Relaxed structures: amorphous SiO2/HfO2 with an oxide layer of 75% Cs and 25% Ac

Each slab has the added oxide between SiO2 below and HfO2 above. Learned potentials melted, quenched and relaxed it. DFT then relaxed only its middle, for up to 12 steps.

A slab (Ac2Cs6Hf24O102Si24), relaxed in r2SCAN:
158
Lattice="10.5 0 0 0 10.5 0 0 0 30" pbc="T T F"
O 6.418 1.572 5.1
O 6.151 4.342 5.126
O 4.098 6.416 5.101
O 1.29 6.825 5.146
O 9.166 7.465 5.246
O 8.534 3.008 5.273
O 7.341 9.453 5.407
O 0.769 2.7 5.672
Si 6.956 3.012 5.67
O 10.021 4.987 5.735
Si 5.498 5.743 5.734
O 6.619 6.899 5.678
O 4.811 10.078 5.665
Si 2.75 7.057 5.84
Si 6.309 0.128 5.86
Si 10.364 6.546 5.876
Si 7.791 7.989 5.96
O 2.642 0.963 6.13
Si 9.867 3.431 6.081
O 2.774 8.665 6.071
Si 3.431 10.082 6.494
Si 2.055 2.389 6.629
O 3.116 3.634 6.649
O 5.06 5.32 7.24
O 2.64 6.227 7.234
O 6.863 2.955 7.303
O 6.517 0.387 7.445
O 10.346 6.828 7.487
Si 3.524 4.917 7.593
O 8.091 8.083 7.568
O 9.66 3.035 7.656
O 3.594 10.123 8.101
O 1.585 2.335 8.187
Si 6.589 1.735 8.33
Si 9.029 7.041 8.407
O 8.13 5.674 8.581
Si 0.28 3.023 8.863
O 5.173 1.914 9.065
O 3.411 4.53 9.118
O 7.766 1.569 9.412
O 0.629 4.543 9.352
O 6.173 6.972 9.403
Si 3.384 9.763 9.65
Si 6.946 5.567 9.729
O 9.234 7.848 9.815
O 5.816 4.452 9.943
O 2.034 8.952 9.973
O 4.559 8.788 10.132
O 10.427 2.197 10.222
O 3.581 0.604 10.591
Si 4.809 1.688 10.611
Si 4.094 4.561 10.59
Si 5.232 7.442 10.593
Si 7.706 1.1 10.945
Si 1.059 5.024 10.862
O 0.979 6.646 10.962
O 4.357 6.163 11.148
O 8.353 10.115 11.123
O 7.631 5.744 11.23
Si 9.205 8.718 11.175
Si 1.515 8.15 11.32
O 6.124 1.072 11.399
O 4.377 3.055 11.35
O 2.511 4.561 11.386
O 0.193 9.059 11.685
Si 10.078 2.64 11.781
O 10.402 4.282 11.803
O 8.45 2.208 11.877
O 6.123 7.822 11.908
Si 7.358 6.817 12.422
O 8.617 7.856 12.439
O 2.544 8.197 12.532
O 0.266 1.967 13.024
Cs 2.616 0.584 13.406
O 6.89 6.259 13.829
Ac 4.386 7.265 13.874
Cs 5.945 3.467 14.12
Cs 8.31 10.343 14.299
Cs 1.014 4.409 14.568
O 5.534 9.491 14.643
O 3.781 5.326 15.08
O 3.87 8 16.2
O 3.786 0.826 16.397
Hf 4.889 9.634 16.407
Cs 7.81 6.897 17.135
Ac 3.333 5.906 17.283
O 5.642 3.232 17.433
O 1.133 6.837 17.49
O 6.574 9.803 17.476
Hf 3.91 2.213 17.739
O 2.323 3.481 17.697
Cs 1.051 10.025 17.675
O 4.42 8.952 18.945
O 10.384 1.887 19.143
O 9.625 8.246 19.051
O 2.747 1.381 19.233
O 4.621 4.818 19.216
O 10.162 4.881 19.201
O 5.3 1.556 19.335
Hf 0.586 6.85 19.331
Hf 1.154 3.382 19.433
Hf 6.229 3.63 19.356
Hf 6.172 9.984 19.398
O 7.376 5.252 19.509
O 2.06 5.429 19.809
O 7.96 0.17 20.051
O 1.898 8.158 20.192
O 6.918 8.374 20.289
O 7.809 2.977 20.529
Hf 9.256 1.524 20.73
Hf 8.873 4.841 20.745
Hf 3.705 8.46 20.734
Hf 3.855 1.641 20.847
Hf 8.801 8.727 20.757
Hf 3.61 4.941 20.895
O 2.47 3.186 20.986
O 9.763 6.748 21.226
O 5.027 3.319 21.275
O 10.252 3.337 21.338
O 4.518 6.748 21.3
O 4.689 10.266 21.272
O 10.114 10.256 21.375
O 3.626 1.526 22.969
O 8.876 1.526 22.972
O 3.626 5.029 22.969
O 8.876 5.027 22.971
O 3.627 8.526 22.968
O 8.876 8.525 22.971
O 0.903 1.524 23.171
O 6.155 1.526 23.167
O 0.904 5.023 23.169
O 6.155 5.025 23.166
O 0.905 8.524 23.168
O 6.154 8.526 23.165
Hf 5.043 3.276 23.452
Hf 10.292 3.273 23.457
Hf 5.042 6.775 23.451
Hf 10.292 6.773 23.456
Hf 5.043 10.277 23.453
Hf 10.293 10.272 23.456
Hf 2.379 1.523 24.556
Hf 7.629 1.524 24.556
Hf 2.38 5.022 24.556
Hf 7.629 5.025 24.556
Hf 2.381 8.522 24.555
Hf 7.628 8.525 24.555
O 3.675 3.275 24.924
O 8.925 3.276 24.93
O 3.676 6.776 24.927
O 8.925 6.776 24.931
O 3.676 10.275 24.925
O 8.925 10.274 24.929
O 1.234 3.273 24.984
O 6.484 3.276 24.98
O 1.236 6.773 24.981
O 6.484 6.776 24.978
O 1.234 10.272 24.981
O 6.484 10.276 24.978

A slab (Ac2Cs6Hf24O102Si24), relaxed in r2SCAN:
158
Lattice="10.5 0 0 0 10.5 0 0 0 30" pbc="T T F"
O 5.259 4.156 5.137
O 2.559 4.74 5.067
O 4.433 6.752 5.081
O 10.474 4.151 5.404
Si 4.066 5.213 5.515
O 2.59 8.597 5.514
O 5.955 1.586 5.622
O 5.133 9.379 5.577
O 7.864 3.404 5.815
O 10.284 9.016 5.792
Si 4.122 8.143 5.92
Si 6.244 3.152 6.001
Si 1.242 4.993 6.019
O 0.971 6.608 6.05
O 7.634 10.082 6.078
Si 6.064 0.06 6.235
Si 1.165 8.214 6.221
Si 9.262 3.897 6.479
Si 8.955 9.348 6.717
O 3.843 5.244 7.114
O 9.126 5.378 7.121
O 8.441 7.936 7.291
O 5.896 3.523 7.547
O 4.256 7.725 7.518
O 1.379 4.453 7.57
O 5.434 0.229 7.735
O 9.848 2.943 7.693
O 1.408 8.662 7.754
O 6.817 6.023 7.895
O 9.446 10.3 7.931
Si 8.358 6.497 7.971
Si 3.867 6.323 8.308
Si 6.134 4.733 8.608
Si 0.545 3.571 8.668
O 2.443 6.513 8.966
Si 5.778 10.281 9.202
O 4.863 5.536 9.306
Si 1.741 7.939 9.26
Si 8.739 0.397 9.354
O 1.516 2.508 9.416
O 7.355 10.063 9.435
O 8.693 6.542 9.516
O 4.986 1.058 9.79
O 0.044 4.664 9.782
O 5.226 8.915 9.825
O 8.199 1.894 9.858
O 6.827 4.037 9.872
O 0.465 7.411 10.13
Si 9.998 6.102 10.339
O 2.763 8.633 10.339
O 9.688 0.001 10.575
Si 1.84 1.892 10.896
Si 7.335 2.886 10.878
O 1.651 0.281 11.063
Si 4.213 8.816 11.082
Si 4.708 1.32 11.327
O 3.35 2.24 11.465
O 6.106 2.084 11.741
Si 0.151 0.512 11.816
O 0.521 2.192 11.839
O 9.529 5.954 11.861
O 4.416 10.287 11.916
O 8.181 3.645 12.013
O 4.716 7.618 12.014
O 6.974 5.998 12.508
Cs 7.75 8.916 12.585
Si 8.368 5.123 12.778
O 4.463 5.131 13.03
Si 5.402 6.367 12.981
Cs 1.603 5.119 13.208
O 10.243 10.344 13.156
O 8.934 5.005 14.238
Cs 2.279 9.526 14.209
O 5.665 7.176 14.369
Cs 4.216 2.864 14.634
O 5.368 9.489 15.609
Si 5.08 7.872 15.765
O 1.622 4.375 15.943
O 3.485 7.637 15.972
Cs 6.877 4.706 16.341
Cs 8.459 10.207 16.276
O 2.954 0.81 16.392
Hf 10.483 4.868 16.788
O 5.987 7.298 16.959
Hf 4.583 0.128 17.121
O 5.769 1.667 17.076
O 9.878 6.735 17.22
O 9.917 3.086 17.42
Ac 2.248 2.61 17.989
Ac 2.383 7.404 18.147
O 1.037 5.115 18.498
O 4.441 9.011 18.511
O 4.408 3.649 18.627
O 7.688 8.725 18.724
O 0.426 8.697 18.789
O 7.692 0.901 18.883
O 7.554 3.446 18.875
O 7.603 6.143 18.889
O 4.292 6.268 18.935
O 4.095 1.021 19.015
O 0.535 1.122 19.006
Hf 5.965 7.439 19.043
Hf 5.861 2.303 19.139
Hf 9.247 7.494 19.062
Hf 9.238 2.213 19.153
Hf 4.168 4.832 20.337
Hf 0.453 10.066 20.299
O 2.381 3.577 20.42
O 9.569 3.704 20.445
Hf 7.627 4.823 20.405
Hf 4.322 10.055 20.374
Hf 7.649 10.054 20.405
Hf 0.84 4.837 20.502
O 2.395 9.68 20.53
O 5.941 8.855 20.604
O 5.868 3.687 20.72
O 9.517 6.238 20.709
O 9.296 8.906 20.689
O 5.914 0.959 20.832
O 2.345 6.222 20.824
O 5.965 6.209 20.848
O 9.323 0.965 20.892
O 0.655 5.113 22.512
O 4.157 5.113 22.512
O 7.658 5.112 22.511
O 0.657 10.361 22.514
O 4.155 10.362 22.513
O 7.659 10.362 22.514
O 0.657 2.387 22.706
O 4.157 2.388 22.708
O 7.654 2.388 22.705
O 0.656 7.639 22.704
O 4.157 7.639 22.707
O 7.656 7.638 22.705
Hf 2.406 1.272 22.996
Hf 5.905 1.273 22.997
Hf 9.405 1.273 22.995
Hf 2.406 6.524 22.994
Hf 5.906 6.524 22.995
Hf 9.405 6.523 22.994
Hf 0.657 3.859 24.095
Hf 4.157 3.859 24.095
Hf 7.656 3.86 24.095
Hf 0.656 9.109 24.096
Hf 4.157 9.109 24.097
Hf 7.657 9.109 24.097
O 2.406 2.712 24.521
O 5.906 2.711 24.524
O 9.405 2.712 24.518
O 2.405 5.153 24.468
O 5.908 5.152 24.468
O 9.405 5.153 24.468
O 2.405 7.961 24.52
O 5.907 7.961 24.522
O 9.407 7.961 24.52
O 2.406 10.403 24.472
O 5.906 10.402 24.471
O 9.407 10.403 24.471

A slab (Ac2Cs6Hf24O102Si24), relaxed in r2SCAN:
158
Lattice="10.5 0 0 0 10.5 0 0 0 30" pbc="T T F"
O 8.712 0.802 5.141
O 3.571 0.845 5.308
O 0.924 1.578 5.256
O 3.072 6.178 5.297
O 9.361 3.34 5.383
O 2.744 3.464 5.397
O 6.132 10.405 5.539
O 8.337 8.736 5.582
Si 9.87 1.815 5.721
O 0.664 5.128 5.704
Si 2.43 1.911 5.825
O 8.807 6.131 5.792
O 4.128 8.732 5.767
Si 2.249 4.91 5.945
Si 7.721 10.218 5.885
Si 9.651 4.77 6.127
Si 4.583 10.281 6.066
Si 3.612 7.319 6.353
Si 8.448 7.494 6.623
O 4.711 6.505 7.231
O 9.931 1.533 7.324
O 7.008 7.413 7.317
O 2.352 7.602 7.363
O 2.51 1.845 7.452
O 7.852 10.403 7.497
O 2.392 4.998 7.57
O 4.439 0.126 7.669
O 9.295 4.494 7.699
O 9.434 7.773 7.901
O 7.606 2.42 7.993
O 6.715 4.896 8.081
Si 6.062 6.389 8.092
Si 8.604 1.15 8.178
Si 2.115 6.365 8.402
Si 3.667 1.329 8.471
Si 7.96 3.932 8.452
O 4.771 2.489 8.847
O 0.65 6.255 9.034
Si 9.966 7.291 9.309
O 3.146 6.459 9.638
O 8.801 0.918 9.739
O 5.899 6.68 9.692
O 2.964 0.77 9.827
O 8.419 4.019 10.008
O 8.707 6.604 10.011
O 0.003 8.473 10.236
Cs 6.238 9.668 10.203
Si 4.888 2.809 10.486
O 5.821 4.131 10.457
O 0.576 1.568 10.694
Si 8.628 5.301 10.963
Si 5.87 5.63 10.96
Si 1.955 0.85 11.104
O 3.467 3.441 11.061
Si 9.526 1.282 11.188
Si 3.344 6.911 11.19
O 5.429 1.65 11.395
O 3.803 8.37 11.444
Si 0.17 9.155 11.687
O 1.605 9.876 11.672
O 9.962 5.262 11.817
O 7.271 5.659 11.825
O 4.6 5.991 11.891
O 9.505 10.253 11.874
O 2.009 6.312 11.953
O 8.911 2.256 12.226
O 2.576 1.526 12.459
Si 2.911 3.132 12.566
Si 0.886 5.309 12.551
O 1.432 3.82 12.68
O 0.035 8.172 12.947
Cs 6.759 3.098 13.609
Cs 4.223 9.941 13.597
O 3.759 3.56 13.847
O 0.592 5.88 14.046
Si 0.607 7.516 14.337
Ac 4.012 6.04 14.779
O 2.124 7.88 14.751
Cs 8.758 10.308 14.846
O 10.155 7.871 15.565
O 5.957 5.069 15.835
O 4.843 8.071 15.872
Cs 10.426 4.148 16.285
Cs 3.824 2.025 16.613
O 2.759 5.548 16.834
O 7.138 9.52 17.118
Ac 1.42 8.031 17.313
Hf 6.586 5.21 17.637
Hf 5.418 8.597 17.599
O 7.149 7.108 17.841
O 8.091 3.962 17.969
O 3.344 9.357 17.987
O 10.197 9.784 18.036
O 5.064 3.985 18.323
Hf 8.378 8.682 18.438
O 9.835 7.16 18.566
Hf 3.32 5.323 18.687
O 4.859 6.747 18.667
O 5.276 10.442 18.957
O 0.038 3.53 19.093
O 1.816 6.326 19.394
O 8.301 0.059 19.461
O 2.877 3.502 19.471
O 1.664 1.038 19.799
Hf 8.582 3.638 19.857
Hf 3.264 10.048 19.859
Hf 10.392 10.393 19.921
O 6.859 8.529 19.985
O 1.459 8.95 19.993
O 6.897 2.284 20.133
O 6.848 5.059 20.073
Hf 5.153 3.354 20.213
Hf 0.195 6.986 20.293
Hf 6.595 0.211 20.363
Hf 1.243 2.878 20.413
Hf 5.884 6.844 20.448
O 9.549 8.664 20.749
O 4.354 1.543 20.759
O 9.764 1.813 20.767
O 4.376 5.237 20.761
O 9.607 5.253 20.773
O 4.318 8.593 20.783
O 2.713 3.415 22.352
O 7.968 3.433 22.352
O 2.719 6.904 22.358
O 7.97 6.932 22.35
O 2.712 10.427 22.361
O 7.965 10.422 22.359
O 5.242 3.424 22.539
O 5.244 6.92 22.541
O 10.49 3.426 22.553
O 10.498 6.927 22.55
O 5.237 10.425 22.555
O 10.491 10.423 22.566
Hf 4.121 1.675 22.842
Hf 9.378 1.676 22.844
Hf 4.122 5.17 22.836
Hf 9.378 5.179 22.837
Hf 4.129 8.67 22.839
Hf 9.378 8.674 22.849
Hf 1.462 3.422 23.941
Hf 6.706 3.428 23.932
Hf 1.461 6.918 23.943
Hf 6.712 6.924 23.932
Hf 1.462 10.422 23.949
Hf 6.709 10.426 23.94
O 2.752 1.675 24.318
O 7.998 1.682 24.306
O 2.751 5.162 24.312
O 7.998 5.183 24.303
O 2.753 8.666 24.306
O 8.001 8.675 24.315
O 0.311 1.677 24.374
O 5.559 1.681 24.365
O 0.308 5.176 24.37
O 5.557 5.175 24.361
O 0.313 8.668 24.379
O 5.562 8.671 24.363

A slab (Ac2Cs6Hf24O102Si24), relaxed in r2SCAN:
158
Lattice="10.5 0 0 0 10.5 0 0 0 30" pbc="T T F"
O 4.519 5.859 5.046
O 4.384 8.617 5.147
O 6.736 7.377 5.185
O 4.951 3.143 5.38
O 8.844 5.83 5.523
O 5.227 0.574 5.582
Si 5.155 7.275 5.569
O 8.979 3.137 5.722
O 2.621 10.382 5.835
O 0.638 4.596 5.979
Si 4.517 4.554 6.037
Si 8.043 7.101 6.12
Si 4.161 9.939 6.054
O 8.569 0.456 6.228
Si 9.541 4.578 6.239
O 9.036 8.365 6.181
O 1.422 2.11 6.29
Si 5.426 1.963 6.397
Si 8.461 1.982 6.744
O 3.075 4.313 6.73
Si 1.624 3.633 6.844
Si 1.598 0.597 6.87
O 6.899 2.22 6.963
Cs 1.844 7.341 7.002
Si 9.264 9.726 7.018
O 5.689 4.797 7.144
O 0.322 10.137 7.063
O 5.017 7.252 7.195
O 7.51 6.721 7.617
O 4.37 9.854 7.693
O 4.508 1.939 7.751
O 9.303 4.631 7.872
Si 6.006 6.187 7.916
O 9.339 2.092 8.125
O 2.257 0.732 8.349
O 1.1 3.578 8.397
Si 3.866 0.668 8.535
O 8.564 9.489 8.485
Si 10.008 3.449 8.757
O 5.408 6.233 9.402
O 0.251 7.759 9.389
Si 9.669 9.039 9.717
O 4.533 0.695 9.976
O 2.699 6.919 10.033
O 10.438 10.43 10.052
O 9.259 3.558 10.183
O 1.055 5.078 10.533
Si 1.126 6.733 10.499
Si 4.219 6.365 10.552
O 2.446 0.166 10.862
O 0.877 2.27 11.036
O 8.816 5.952 11.036
O 8.779 8.563 10.955
Si 0.948 0.624 11.15
O 4.09 4.866 11.089
Si 3.842 0.741 11.62
Si 1.036 3.816 11.641
Si 8.822 4.407 11.572
O 4.682 7.479 11.584
Cs 7.415 1.05 11.818
O 4.359 2.321 11.831
O 0.411 7.259 11.863
Si 9.222 7.27 11.888
O 4.874 10.048 12.208
Si 3.966 3.821 12.371
O 7.561 4.024 12.405
O 10.19 4.13 12.488
O 2.312 3.839 12.599
O 0.573 10.438 12.589
Si 4.44 8.562 12.813
O 2.81 8.726 13.073
O 2.94 0.828 13.168
O 8.581 7.388 13.306
Si 1.968 10.077 13.527
O 4.73 4.326 13.65
O 5.283 8.006 14.032
Ac 6.524 5.884 14.466
O 1.375 9.931 14.983
Ac 9.569 8.976 15.057
O 8.235 0.368 15.154
Cs 4.977 1.323 15.234
Cs 10.309 2.731 15.156
O 8.698 6.85 15.989
O 7.242 2.594 16.47
O 5.912 5.098 16.601
Hf 7.96 0.756 17.073
Cs 2.83 4.483 17.25
O 9.532 9.912 17.326
O 10.256 4.604 17.405
O 6.447 10.131 17.472
Cs 2.711 9.366 17.637
Hf 9.292 6.29 17.718
Hf 6.563 3.809 17.873
O 0.371 7.4 18.498
O 4.988 2.856 18.574
O 8.276 2.255 18.744
O 0.954 2.611 18.844
O 8.046 4.974 18.765
O 8.049 7.619 18.909
O 4.813 7.97 18.924
Hf 9.817 3.633 19.188
Hf 9.823 9.104 19.235
Hf 6.373 9.163 19.266
O 3.144 0.725 19.69
O 8.225 10.156 19.748
O 2.745 5.724 19.801
O 0.638 10.299 19.866
O 5.936 0.358 20.259
Hf 4.566 1.931 20.325
O 9.998 5.362 20.288
O 5.999 5.512 20.274
Hf 1.455 1.509 20.408
Hf 4.37 6.746 20.413
Hf 7.749 6.346 20.518
Hf 1.117 6.703 20.482
Hf 7.835 1.429 20.598
O 9.731 2.487 20.945
O 6.433 2.78 20.998
O 2.898 2.869 21.05
O 2.724 7.949 20.994
O 6.453 7.958 20.987
O 9.909 7.967 20.959
O 1.091 1.521 22.624
O 4.583 1.519 22.626
O 8.078 1.519 22.626
O 1.087 6.777 22.6
O 4.581 6.773 22.604
O 8.079 6.774 22.601
O 1.087 4.048 22.809
O 4.583 4.045 22.82
O 8.084 4.045 22.815
O 1.09 9.304 22.798
O 4.592 9.302 22.801
O 8.088 9.303 22.799
Hf 2.835 2.93 23.112
Hf 6.332 2.931 23.113
Hf 9.836 2.933 23.107
Hf 2.839 8.185 23.079
Hf 6.338 8.184 23.082
Hf 9.838 8.188 23.078
Hf 1.091 0.264 24.202
Hf 4.59 0.263 24.205
Hf 8.088 0.263 24.204
Hf 1.087 5.526 24.189
Hf 4.583 5.526 24.196
Hf 8.085 5.525 24.191
O 9.834 6.817 24.55
O 2.837 1.558 24.586
O 6.332 1.56 24.587
O 9.837 1.559 24.577
O 2.832 4.375 24.632
O 6.335 4.378 24.63
O 9.837 4.378 24.625
O 2.833 6.817 24.557
O 6.332 6.818 24.558
O 2.841 9.614 24.616
O 6.342 9.614 24.621
O 9.839 9.615 24.616

A slab (Ac2Cs6Hf24O102Si24), relaxed in r2SCAN:
158
Lattice="10.5 0 0 0 10.5 0 0 0 30" pbc="T T F"
O 7.79 6.24 5.107
O 10.41 6.859 5.097
O 4.939 6.402 5.159
O 6.233 4.165 5.332
O 9.533 4.225 5.437
O 2.525 7.428 5.482
O 0.733 9.463 5.468
O 2.498 0.951 5.647
O 7.831 2.153 5.729
Si 6.339 5.727 5.662
Si 9.263 5.832 5.689
O 10.414 1.648 5.753
Si 0.988 7.881 5.817
O 5.089 1.95 5.891
Si 1.001 0.464 6.095
Si 6.422 2.822 6.199
Si 9.294 2.764 6.163
Si 3.802 6.824 6.274
Si 3.625 1.691 6.559
O 2.949 3.075 7.045
O 4.55 7.909 7.239
O 3.467 5.588 7.307
O 6.349 5.993 7.269
O 9.305 6.053 7.314
O 0.857 7.606 7.42
O 0.977 0.293 7.701
O 1.061 4.887 7.656
O 7.126 8.416 7.744
O 3.947 0.714 7.792
O 9.174 3.035 7.786
O 6.599 3.22 7.786
Si 2.572 4.368 7.919
Si 0.24 6.236 8.05
Si 5.906 7.375 7.974
O 9.079 9.995 8.432
O 6.504 0.295 8.537
Si 7.905 3.385 8.764
Si 7.565 9.588 8.763
Si 4.96 0.519 8.995
Si 0.068 10.394 8.985
O 2.902 4.153 9.476
O 5.671 7.149 9.542
O 8.035 4.822 9.568
O 0.257 6.311 9.64
O 0.78 9.158 9.79
O 4.406 9.726 9.812
O 4.849 1.796 9.972
O 7.751 2.335 9.993
O 10.412 1.069 10.096
O 7.39 8.987 10.298
Si 6.392 7.778 10.827
Si 3.233 4.551 11.036
Si 8.094 5.232 11.149
Si 0.491 5.989 11.197
O 4.269 5.631 11.419
Si 1.027 8.905 11.377
Si 4.104 9.494 11.377
O 7.313 6.617 11.517
Si 4.652 1.895 11.574
Si 7.588 2.418 11.599
O 1.684 4.971 11.609
Si 10.331 1.041 11.743
O 9.608 5.338 11.726
O 2.628 8.948 11.693
O 3.632 3.112 11.837
O 0.622 7.433 11.911
O 5.315 8.477 11.872
O 7.552 3.989 12.032
O 4.147 0.438 12.138
O 8.791 1.505 12.2
O 6.167 1.923 12.194
O 0.074 9.96 12.159
O 0.919 1.889 12.465
Ac 1.375 3.472 14.232
Cs 7.292 9.92 14.165
Cs 4.634 5.805 14.355
Cs 8.506 5.493 15.016
O 3.143 2.457 15.102
Cs 3.484 10.216 15.133
O 8.622 8.279 15.915
O 10.416 2.926 16.023
O 2.05 4.626 16.303
O 5.413 3.834 16.429
O 6.428 6.531 16.722
O 6.159 9.673 16.806
Hf 3.61 3.123 16.971
Cs 0.907 7.805 17.125
O 3.935 1.223 17.529
Hf 7.466 8.118 17.457
Cs 8.697 0.901 17.59
Hf 0.542 3.952 17.559
O 9.67 5.395 17.683
Hf 5.891 5.046 17.956
O 4.042 4.787 18.414
Hf 4.988 10.17 18.434
O 2.204 3.21 18.655
O 9.148 8.434 18.709
O 6.932 3.615 18.92
O 3.319 9.177 18.953
O 9.834 3.244 19.068
O 6.271 8.766 19.141
O 7.085 6.256 19.317
Hf 8.688 4.951 19.491
O 1.995 6.349 19.75
O 5.342 1.044 19.848
O 0.564 0.824 20.161
Hf 2.995 4.706 20.193
Ac 2.788 1.336 20.526
O 8.113 1.296 20.475
O 9.734 6.198 20.49
Hf 6.515 2.482 20.611
O 4.465 6.392 20.602
Hf 2.974 7.907 20.559
Hf 9.793 8.111 20.561
Hf 6.194 7.595 20.724
Hf 9.864 2.168 20.761
O 4.573 3.518 21.063
O 1.383 3.58 21.145
O 1.197 8.783 21.128
O 8.201 3.805 21.192
O 8.018 8.617 21.242
O 4.674 8.916 21.242
O 2.907 2.383 22.817
O 6.405 2.382 22.817
O 9.906 2.382 22.819
O 2.904 7.633 22.819
O 6.407 7.633 22.821
O 9.906 7.633 22.821
O 2.91 4.908 23.011
O 6.406 4.907 23.014
O 9.907 4.906 23.017
O 2.907 10.158 23.013
O 6.409 10.157 23.013
O 9.906 10.157 23.018
Hf 1.158 3.794 23.302
Hf 4.657 3.793 23.302
Hf 8.155 3.794 23.302
Hf 1.157 9.043 23.305
Hf 4.657 9.045 23.302
Hf 8.156 9.043 23.307
Hf 2.908 1.13 24.401
Hf 6.408 1.128 24.401
Hf 9.907 1.129 24.402
Hf 2.908 6.378 24.401
Hf 6.406 6.378 24.403
Hf 9.908 6.378 24.403
O 1.158 2.42 24.772
O 4.657 2.422 24.774
O 8.153 2.421 24.773
O 1.16 5.229 24.826
O 4.658 5.231 24.83
O 8.155 5.232 24.827
O 1.157 7.668 24.775
O 4.653 7.672 24.773
O 8.156 7.671 24.778
O 1.158 10.481 24.828
O 4.658 10.482 24.827
O 8.156 10.481 24.832

A slab (Ac2Cs6Hf24O102Si24), relaxed in r2SCAN:
158
Lattice="10.5 0 0 0 10.5 0 0 0 30" pbc="T T F"
O 8.519 3.264 5.139
O 7.074 5.351 5.068
O 4.987 6.878 5.228
O 9.658 9.838 5.259
O 0.181 1.954 5.407
O 0.359 4.674 5.419
O 10.15 7.222 5.43
O 5.812 2.971 5.506
O 3.707 4.437 5.542
O 2.232 6.563 5.497
O 7.643 7.976 5.508
Si 7.146 3.866 5.736
Si 6.57 6.749 5.718
Si 9.993 3.36 5.83
Si 3.713 6.039 5.89
Si 9.18 8.419 5.935
Si 0.732 6.16 5.999
Si 0.029 0.477 6.059
O 3.584 1.677 6.151
Si 4.358 3.107 6.239
O 1.559 10.446 6.267
Si 2.772 0.63 7.109
O 6.54 6.491 7.306
O 9.819 3.483 7.441
O 7.267 3.893 7.361
O 9.779 0.637 7.503
O 3.912 6.239 7.494
O 0.684 6.24 7.629
O 9.44 8.628 7.554
O 3.672 9.899 7.711
O 4.418 3.445 7.81
O 2.139 1.494 8.337
Si 8.556 4.02 8.316
Si 5.299 6.483 8.318
O 8.817 5.601 8.639
Si 9.726 9.904 8.579
Si 10.313 6.169 8.967
O 5.224 7.984 8.968
Si 4.241 9.301 9.142
Si 4.525 3.821 9.372
O 5.432 5.242 9.396
O 0.62 10.134 9.442
O 8.425 3.1 9.644
O 8.498 10.017 9.608
Si 1.454 1.034 9.711
O 10.275 7.553 9.83
O 4.958 0.012 9.922
O 0.425 5.064 9.985
O 3.134 4.15 10.13
O 3.03 8.798 10.075
O 0.366 2.116 10.225
O 5.071 2.542 10.203
O 2.68 1.04 10.759
Si 9.409 2.486 10.785
Si 4.367 1.187 10.915
O 2.855 6.478 11.06
Si 8.305 10.139 11.243
Si 10.404 7.86 11.435
Si 2.891 8.031 11.509
O 8.794 1.219 11.568
Si 0.19 4.946 11.575
Si 3.061 4.95 11.562
O 9.614 3.737 11.851
Cs 6.504 6.941 11.915
O 9.404 9.035 11.858
O 6.945 9.802 11.89
O 1.333 8.351 11.975
O 10.084 6.375 12.128
O 1.587 4.56 12.289
O 4.595 1.204 12.465
O 4.232 4.783 12.589
O 3.847 8.359 12.714
Cs 6.421 3.182 13.154
Cs 1.793 0.411 13.549
Cs 5.749 9.904 14.307
Cs 9.912 3.537 14.839
Cs 3.275 6.36 14.822
O 7.884 5.754 15.249
O 9.867 0.911 15.279
O 5.377 5.088 16.395
Si 6.939 5.439 16.528
Ac 9.707 6.754 16.785
O 7.779 9.486 16.803
Hf 9.5 10.432 16.81
O 0.427 9.08 17.069
O 0.509 4.793 17.151
O 7.714 4.21 17.35
O 7.317 6.8 17.468
Ac 4.083 4.113 18.372
Hf 7.138 8.55 18.488
O 9.815 0.584 18.7
O 5.272 7.678 18.781
O 9.264 8.36 18.939
O 2.487 0.104 19.022
O 2.333 5.565 18.966
O 9.391 5.714 19.05
O 2.343 8.128 18.989
O 5.828 10.201 19.002
Hf 0.643 4.437 19.093
Hf 0.707 9.37 19.195
O 1.879 2.873 19.327
Hf 7.86 4.231 19.341
O 5.99 5.001 19.312
Hf 4.025 9.15 19.467
O 7.332 2.33 19.804
O 9.66 3.225 19.932
O 4.401 2.309 19.986
O 7.351 7.83 20.443
Hf 5.937 1.077 20.5
Hf 2.569 1.447 20.474
Hf 9.265 1.357 20.477
Hf 5.699 6.547 20.574
Hf 2.324 6.729 20.594
Hf 9.254 6.997 20.601
O 0.556 8.026 20.741
O 0.612 0.361 20.914
O 0.652 5.438 21.006
O 4.012 5.376 21.039
O 4.062 7.906 20.985
O 4.127 0.04 21.057
O 7.722 0.146 21.061
O 7.724 5.4 21.074
O 2.37 1.328 22.68
O 5.875 1.325 22.68
O 9.373 1.328 22.683
O 2.37 6.579 22.682
O 5.875 6.575 22.677
O 9.376 6.576 22.677
O 2.373 4.049 22.877
O 5.873 4.048 22.87
O 9.374 4.048 22.879
O 2.372 9.301 22.879
O 5.874 9.297 22.873
O 9.372 9.299 22.874
Hf 0.624 5.165 23.165
Hf 4.123 5.163 23.161
Hf 7.624 5.162 23.16
Hf 0.621 10.415 23.166
Hf 4.124 10.413 23.162
Hf 7.623 10.415 23.164
Hf 2.373 2.577 24.266
Hf 5.873 2.577 24.263
Hf 9.373 2.577 24.269
Hf 2.372 7.827 24.267
Hf 5.874 7.825 24.263
Hf 9.372 7.826 24.263
O 0.623 1.282 24.64
O 4.122 1.28 24.635
O 7.623 1.282 24.639
O 0.621 6.532 24.64
O 4.125 6.53 24.636
O 7.624 6.531 24.633
O 0.624 3.725 24.693
O 4.124 3.722 24.688
O 7.619 3.725 24.69
O 0.62 8.975 24.691
O 4.124 8.972 24.689
O 7.622 8.973 24.69
